Relaxed crystal structures

Ru5CuAl6 (Immm), relaxed in r2SCAN:
{"group": "Immm", "cell": {"a": 4.194, "b": 6.024, "c": 12.535}, "sites": [["Ru", "2a", 0, 0, 0], ["Ru", "4i", 0, 0, 0.345], ["Ru", "4j", 0.5, 0, 0.1693], ["Cu", "2d", 0.5, 0, 0.5], ["Al", "4h", 0, 0.2673, 0.5], ["Al", "8l", 0, 0.242, 0.1709]]}

ErCoRu (Imma), relaxed in r2SCAN:
{"group": "Imma", "cell": {"a": 5.285, "b": 5.221, "c": 7.092}, "sites": [["Er", "4e", 0, 0.25, 0.6286], ["Co", "4c", 0.25, 0.25, 0.25], ["Ru", "4a", 0, 0, 0]]}

Nb2Ru3Cd (P4/mmm), relaxed in r2SCAN:
{"group": "P4/mmm", "cell": {"a": 3.179, "c": 9.578}, "sites": [["Nb", "2g", 0, 0, 0.1714], ["Ru", "1c", 0.5, 0.5, 0], ["Ru", "2h", 0.5, 0.5, 0.3097], ["Cd", "1b", 0, 0, 0.5]]}

Nb2Ru3Cd (P-3m1), relaxed in r2SCAN:
{"group": "P-3m1", "cell": {"a": 4.451, "c": 5.522}, "sites": [["Cd", "1a", 0, 0, 0], ["Nb", "2d", "1/3", "2/3", 0.3188], ["Ru", "1b", 0, 0, 0.5], ["Ru", "2d", "1/3", "2/3", 0.8029]]}

NiRu3Al4 (Im-3m), relaxed in r2SCAN:
{"group": "Im-3m", "cell": {"a": 5.91}, "sites": [["Ni", "2a", 0, 0, 0], ["Ru", "6b", 0, 0.5, 0.5], ["Al", "8c", 0.25, 0.25, 0.25]]}

Ru5CuAl6 (P-3m1), relaxed in r2SCAN:
{"group": "P-3m1", "cell": {"a": 4.207, "c": 10.306}, "sites": [["Cu", "1a", 0, 0, 0], ["Ru", "1b", 0, 0, 0.5], ["Ru", "2d", "1/3", "2/3", 0.1557], ["Ru", "2d", "1/3", "2/3", 0.6716], ["Al", "2c", 0, 0, 0.2551], ["Al", "2d", "1/3", "2/3", 0.4175], ["Al", "2d", "1/3", "2/3", 0.912]]}
